Relaxed structures: Fm-3m LiCl(100) on I4mm BaSrTi2O6(110) [perovskite (100)]

5 cells of LiCl(100) on 2 of BaSrTi2O6(110), with [031] along [1-10]; the film is strained by −1.4% and −1.9% in the plane and +1.3% along its normal. The learned potential PET-MAD placed the film on the substrate, for up to three pairs of terminations. DFT then relaxed up to 6 Å on each side of the interface, with the rest of the substrate held and the rest of the film rigid, and the same atoms of each slab alone.

The interface (10 Ba, 40 Cl, 40 Li, 60 O, 10 Sr and 20 Ti atoms), relaxed in r2SCAN+rVV10:
180
Lattice="5.5627 5.5914 0 -5.6204 5.5914 0 0 0 51.84" pbc="T T F"
Ba -2.823 2.816 6.56
Ba 2.768 2.816 6.56
O -0.051 2.867 6.57
O -2.901 5.625 6.57
O 2.69 5.625 6.57
O -0.08 8.458 6.57
Sr 0 0.008 6.845
Sr -0.028 5.6 6.845
O 1.347 1.451 8.495
Ti -0.013 2.805 8.467
O -1.475 4.235 8.492
O 1.336 4.23 8.511
O 4.117 4.235 8.492
Ti -2.827 5.598 8.467
Ti 2.765 5.598 8.467
O -1.474 7.025 8.479
O 1.318 7.042 8.495
O 4.118 7.025 8.479
Ti -0.042 8.396 8.467
O 1.307 9.822 8.511
Ba -0.02 0.023 10.524
Sr -2.814 2.807 10.52
O -0.078 2.838 10.498
Sr 2.778 2.807 10.52
Ba -0.049 5.615 10.524
O -2.868 5.651 10.497
O 2.723 5.651 10.497
O -0.107 8.43 10.498
O -1.458 1.45 12.448
O -1.487 7.042 12.448
O 1.331 1.457 12.454
Ti -0.013 2.794 12.454
O -4.268 4.246 12.459
O 1.324 4.246 12.459
O -1.479 4.253 12.454
O 4.112 4.253 12.454
Ti -2.823 5.59 12.454
Ti 2.768 5.59 12.454
O 1.302 7.048 12.454
Ti -0.042 8.386 12.454
Sr -0.007 0.007 14.425
Ba -2.834 2.819 14.425
Ba 2.758 2.819 14.425
O -0.063 2.852 14.425
O -2.881 5.64 14.425
Sr -0.036 5.598 14.425
O 2.711 5.64 14.425
O -0.092 8.443 14.425
O -1.458 1.45 16.402
O 1.331 1.457 16.397
Ti -0.013 2.794 16.397
O -4.268 4.246 16.392
O 1.324 4.246 16.392
O -1.479 4.253 16.397
O 4.112 4.253 16.397
Ti -2.823 5.59 16.397
Ti 2.768 5.59 16.397
O -1.487 7.042 16.402
O 1.302 7.048 16.397
Ti -0.042 8.386 16.397
Ba -0.024 0.024 18.369
Sr -2.817 2.803 18.369
O -0.071 2.844 18.369
Sr 2.774 2.803 18.369
O -2.874 5.647 18.369
Ba -0.053 5.615 18.369
O 2.718 5.647 18.369
O -0.099 8.436 18.369
Ti 0.03 2.841 20.322
O -1.51 4.232 20.285
O 1.317 4.211 20.294
Ti -2.769 5.607 20.322
Ti 2.793 5.615 20.328
O -1.515 7.046 20.277
O 1.305 7.059 20.285
Ti -0.003 8.381 20.317
O 1.302 1.452 20.376
O 4.099 4.257 20.371
O 4.085 7.013 20.37
O 1.271 9.83 20.38
Sr 0.002 0.015 22.291
Ba -2.832 2.819 22.337
Ba 2.774 2.823 22.333
O -0.091 2.991 22.314
O 2.55 5.625 22.31
O -2.735 5.663 22.308
O -0.081 8.294 22.311
Sr -0.044 5.596 22.546
O 1.276 1.444 24.071
O -4.289 4.318 24.064
O 4.158 4.304 24.065
O 4.11 6.993 24.09
Ti 0.049 2.752 24.187
Ti -2.944 5.529 24.191
Ti 2.922 5.604 24.178
Ti -0.058 8.358 24.197
O 1.274 4.187 24.426
O -1.562 4.314 24.43
O -1.462 7.147 24.43
O 1.3 7.091 24.42
Li 1.459 7.098 26.349
Li 1.301 4.16 26.352
Li -1.615 4.256 26.362
Li -1.55 7.243 26.362
Cl -0.242 2.446 26.719
Cl 3.122 5.503 26.727
Cl -3.322 5.83 26.709
Cl 0.055 8.906 26.712
Li -0.064 0.077 27.096
Cl -0.103 5.695 27.376
Cl -0.066 0.096 29.62
Li -0.097 5.691 29.796
Li -1.187 2.383 29.938
Cl 1.065 3.424 29.855
Cl -2.355 4.539 29.855
Li 3.218 4.581 29.936
Li -3.413 6.798 29.94
Cl 2.165 6.838 29.853
Cl -1.259 7.954 29.854
Li 0.996 8.996 29.933
Li -0.067 0.097 32.408
Cl -1.197 2.333 32.408
Li 1.034 3.452 32.408
Li -2.327 4.57 32.408
Cl 3.265 4.57 32.408
Cl -0.096 5.688 32.408
Cl -3.457 6.806 32.408
Li 2.135 6.806 32.408
Li -1.226 7.925 32.408
Cl 1.005 9.043 32.408
Cl -0.067 0.097 34.982
Li -1.197 2.333 34.982
Cl 1.034 3.452 34.982
Cl -2.327 4.57 34.982
Li 3.265 4.57 34.982
Li -0.096 5.688 34.982
Li -3.457 6.806 34.982
Cl 2.135 6.806 34.982
Cl -1.226 7.925 34.982
Li 1.005 9.043 34.982
Li -0.067 0.097 37.557
Cl -1.197 2.333 37.557
Li 1.034 3.452 37.557
Li -2.327 4.57 37.557
Cl 3.265 4.57 37.557
Cl -0.096 5.688 37.557
Cl -3.457 6.806 37.557
Li 2.135 6.806 37.557
Li -1.226 7.925 37.557
Cl 1.005 9.043 37.557
Cl -0.067 0.097 40.132
Li -1.197 2.333 40.132
Cl 1.034 3.452 40.132
Cl -2.327 4.57 40.132
Li 3.265 4.57 40.132
Li -0.096 5.688 40.132
Li -3.457 6.806 40.132
Cl 2.135 6.806 40.132
Cl -1.226 7.925 40.132
Li 1.005 9.043 40.132
Li -0.06 0.103 42.745
Cl -1.197 2.333 42.678
Li 1.041 3.458 42.745
Li -2.32 4.576 42.745
Cl 3.265 4.569 42.678
Cl -0.096 5.687 42.678
Cl -3.457 6.806 42.678
Li 2.142 6.812 42.745
Li -1.219 7.931 42.745
Cl 1.005 9.042 42.678
Li -1.195 2.337 45.125
Li 3.267 4.574 45.125
Li -0.094 5.692 45.125
Li -3.454 6.811 45.125
Li 1.007 9.047 45.125
Cl -0.065 0.096 45.306
Cl 1.036 3.451 45.306
Cl -2.325 4.57 45.306
Cl 2.137 6.806 45.306
Cl -1.224 7.924 45.306

The strained slab of Fm-3m LiCl(100) alone (40 Cl and 40 Li atoms), relaxed in r2SCAN+rVV10:
80
Lattice="5.5627 5.5914 0 -5.6204 5.5914 0 0 0 32" pbc="T T F"
Cl -1.194 2.335 6.97
Cl 3.267 4.572 6.962
Cl -0.093 5.687 6.969
Cl -3.451 6.809 6.964
Cl 1.009 9.046 6.96
Li -0.064 0.098 7.156
Li 1.039 3.456 7.157
Li -2.324 4.576 7.154
Li 2.135 6.809 7.157
Li -1.226 7.931 7.158
Li -1.192 2.341 9.496
Li 3.268 4.581 9.516
Li -0.096 5.694 9.516
Li -3.454 6.812 9.514
Li 1.005 9.047 9.505
Cl -0.063 0.098 9.593
Cl 1.038 3.452 9.594
Cl -2.323 4.572 9.592
Cl 2.138 6.809 9.592
Cl -1.222 7.927 9.593
Li -0.064 0.099 12.142
Cl -1.194 2.336 12.142
Li 1.037 3.454 12.142
Li -2.324 4.572 12.142
Cl 3.268 4.572 12.142
Cl -0.093 5.691 12.142
Cl -3.453 6.809 12.142
Li 2.138 6.809 12.142
Li -1.223 7.927 12.142
Cl 1.008 9.045 12.142
Cl -0.064 0.099 14.716
Li -1.194 2.336 14.716
Cl 1.037 3.454 14.716
Cl -2.324 4.572 14.716
Li 3.268 4.572 14.716
Li -0.093 5.691 14.716
Li -3.453 6.809 14.716
Cl 2.138 6.809 14.716
Cl -1.223 7.927 14.716
Li 1.008 9.045 14.716
Li -0.064 0.099 17.291
Cl -1.194 2.336 17.291
Li 1.037 3.454 17.291
Li -2.324 4.572 17.291
Cl 3.268 4.572 17.291
Cl -0.093 5.691 17.291
Cl -3.453 6.809 17.291
Li 2.138 6.809 17.291
Li -1.223 7.927 17.291
Cl 1.008 9.045 17.291
Cl -0.064 0.099 19.866
Li -1.194 2.336 19.866
Cl 1.037 3.454 19.866
Cl -2.324 4.572 19.866
Li 3.268 4.572 19.866
Li -0.093 5.691 19.866
Li -3.453 6.809 19.866
Cl 2.138 6.809 19.866
Cl -1.223 7.927 19.866
Li 1.008 9.045 19.866
Cl -1.194 2.335 22.412
Cl 3.268 4.572 22.412
Cl -0.093 5.69 22.412
Cl -3.453 6.808 22.412
Cl 1.008 9.045 22.412
Li -0.057 0.105 22.479
Li 1.044 3.46 22.479
Li -2.317 4.578 22.479
Li 2.145 6.815 22.479
Li -1.216 7.933 22.479
Li -1.191 2.34 24.859
Li 3.27 4.576 24.859
Li -0.09 5.695 24.859
Li -3.451 6.813 24.859
Li 1.011 9.05 24.859
Cl -0.062 0.099 25.04
Cl 1.039 3.454 25.04
Cl -2.321 4.572 25.04
Cl 2.14 6.808 25.04
Cl -1.22 7.927 25.04

The interface (10 Ba, 40 Cl, 40 Li, 60 O, 10 Sr and 20 Ti atoms), relaxed in r2SCAN+rVV10:
180
Lattice="5.5627 5.5914 0 -5.6204 5.5914 0 0 0 53.76" pbc="T T F"
O 1.283 1.476 7.418
O -1.562 4.243 7.424
O 1.266 4.208 7.406
O 4.03 4.243 7.424
O -1.569 7.025 7.412
O 4.023 7.025 7.412
O 1.254 7.067 7.418
O 1.237 9.8 7.406
Ti 0.057 2.826 7.522
Ti -2.761 5.622 7.524
Ti 2.831 5.622 7.524
Ti 0.028 8.417 7.522
Sr -2.791 2.828 9.246
Sr 2.8 2.828 9.246
Ba -0.007 0.033 9.325
Ba -0.036 5.625 9.325
O -0.091 2.837 9.381
O -2.889 5.633 9.383
O 2.703 5.633 9.383
O -0.119 8.428 9.381
O -1.517 7.027 11.349
O 4.075 7.027 11.349
O 1.296 1.448 11.366
Ti 0.034 2.813 11.375
O 1.292 4.233 11.364
O -1.503 4.256 11.355
O 4.089 4.256 11.355
Ti -2.775 5.61 11.376
Ti 2.817 5.61 11.376
O 1.267 7.039 11.366
Ti 0.005 8.404 11.375
O 1.263 9.825 11.364
Sr -0.007 0.007 13.32
Ba -2.834 2.819 13.32
Ba 2.758 2.819 13.32
O -0.063 2.852 13.32
O -2.881 5.64 13.32
Sr -0.036 5.598 13.32
O 2.711 5.64 13.32
O -0.092 8.443 13.32
O -1.458 1.45 15.297
O 1.331 1.457 15.292
Ti -0.013 2.794 15.292
O -4.268 4.246 15.287
O 1.324 4.246 15.287
O -1.479 4.253 15.292
O 4.112 4.253 15.292
Ti -2.823 5.59 15.292
Ti 2.768 5.59 15.292
O -1.487 7.042 15.297
O 1.302 7.048 15.292
Ti -0.042 8.386 15.292
Ba -0.024 0.024 17.264
Sr -2.817 2.803 17.264
O -0.071 2.844 17.264
Sr 2.774 2.803 17.264
O -2.874 5.647 17.264
Ba -0.053 5.615 17.264
O 2.718 5.647 17.264
O -0.099 8.436 17.264
O -1.458 1.45 19.231
O 1.331 1.457 19.236
Ti -0.013 2.794 19.236
O -4.268 4.246 19.241
O 1.324 4.246 19.241
O -1.479 4.253 19.236
O 4.112 4.253 19.236
Ti -2.823 5.59 19.236
Ti 2.768 5.59 19.236
O -1.487 7.042 19.231
O 1.302 7.048 19.236
Ti -0.042 8.386 19.236
Ba 2.762 2.819 21.174
O -0.058 2.85 21.234
O -2.883 5.635 21.194
Sr -0.042 5.627 21.177
O 2.707 5.637 21.188
Sr 5.554 5.585 21.177
O -0.085 8.445 21.181
Ba 2.721 8.417 21.175
O -1.432 1.448 23.206
O 1.33 1.455 23.223
Ti -0.029 2.812 23.194
O -4.251 4.239 23.195
O -1.456 4.228 23.234
O 1.321 4.22 23.222
O 4.128 4.243 23.167
Ti -2.838 5.604 23.244
Ti 2.752 5.61 23.224
O -1.468 7.019 23.164
O 1.316 7.03 23.174
Ti -0.064 8.401 23.216
Sr 2.76 2.847 24.896
Sr 2.739 8.364 24.899
Ba -0.068 5.646 25.129
O 2.728 5.647 25.084
Ba 5.549 5.59 25.128
O -2.86 5.674 25.113
O -0.113 8.425 25.084
O -0.072 2.826 25.282
Li -0.057 2.821 27.13
Cl 2.227 3.849 28.049
Cl 3.251 7.334 28.068
Cl -1.127 5.049 28.241
Cl -4.587 6.122 28.248
Cl -0.072 8.378 28.359
Li -3.408 3.962 28.487
Li 4.348 5.004 28.497
Li 1.133 6.173 28.5
Li -2.31 7.211 28.465
Li -1.13 4.976 30.838
Li -4.582 6.202 30.836
Li -0.076 8.382 30.836
Cl -0.045 2.793 30.93
Cl -3.402 3.923 30.9
Li 2.13 3.855 30.89
Cl 4.375 5.035 30.887
Cl 1.097 6.136 30.888
Cl -2.31 7.251 30.893
Li 3.343 7.321 30.885
Li -0.046 2.792 33.469
Li -3.406 3.91 33.469
Cl 2.185 3.91 33.469
Cl -1.175 5.029 33.469
Li 4.416 5.029 33.469
Cl -4.536 6.147 33.469
Li 1.055 6.147 33.469
Li -2.305 7.265 33.469
Cl 3.286 7.265 33.469
Cl -0.074 8.384 33.469
Cl -0.046 2.792 36.043
Cl -3.406 3.91 36.043
Li 2.185 3.91 36.043
Li -1.175 5.029 36.043
Cl 4.416 5.029 36.043
Li -4.536 6.147 36.043
Cl 1.055 6.147 36.043
Cl -2.305 7.265 36.043
Li 3.286 7.265 36.043
Li -0.074 8.384 36.043
Li -0.046 2.792 38.618
Li -3.406 3.91 38.618
Cl 2.185 3.91 38.618
Cl -1.175 5.029 38.618
Li 4.416 5.029 38.618
Cl -4.536 6.147 38.618
Li 1.055 6.147 38.618
Li -2.305 7.265 38.618
Cl 3.286 7.265 38.618
Cl -0.074 8.384 38.618
Cl -0.046 2.792 41.193
Cl -3.406 3.91 41.193
Li 2.185 3.91 41.193
Li -1.175 5.029 41.193
Cl 4.416 5.029 41.193
Li -4.536 6.147 41.193
Cl 1.055 6.147 41.193
Cl -2.305 7.265 41.193
Li 3.286 7.265 41.193
Li -0.074 8.384 41.193
Cl 2.185 3.91 43.739
Cl -1.175 5.028 43.739
Cl -4.536 6.146 43.739
Cl 3.286 7.265 43.739
Cl -0.075 8.383 43.739
Li -0.039 2.798 43.806
Li -3.399 3.917 43.806
Li 4.423 5.035 43.806
Li 1.062 6.153 43.806
Li -2.298 7.271 43.806
Li 2.188 3.915 46.186
Li -1.173 5.033 46.186
Li -4.534 6.151 46.186
Li 3.289 7.27 46.186
Li -0.072 8.388 46.186
Cl -0.043 2.792 46.367
Cl -3.404 3.91 46.367
Cl 4.418 5.028 46.367
Cl 1.058 6.147 46.367
Cl -2.303 7.265 46.367
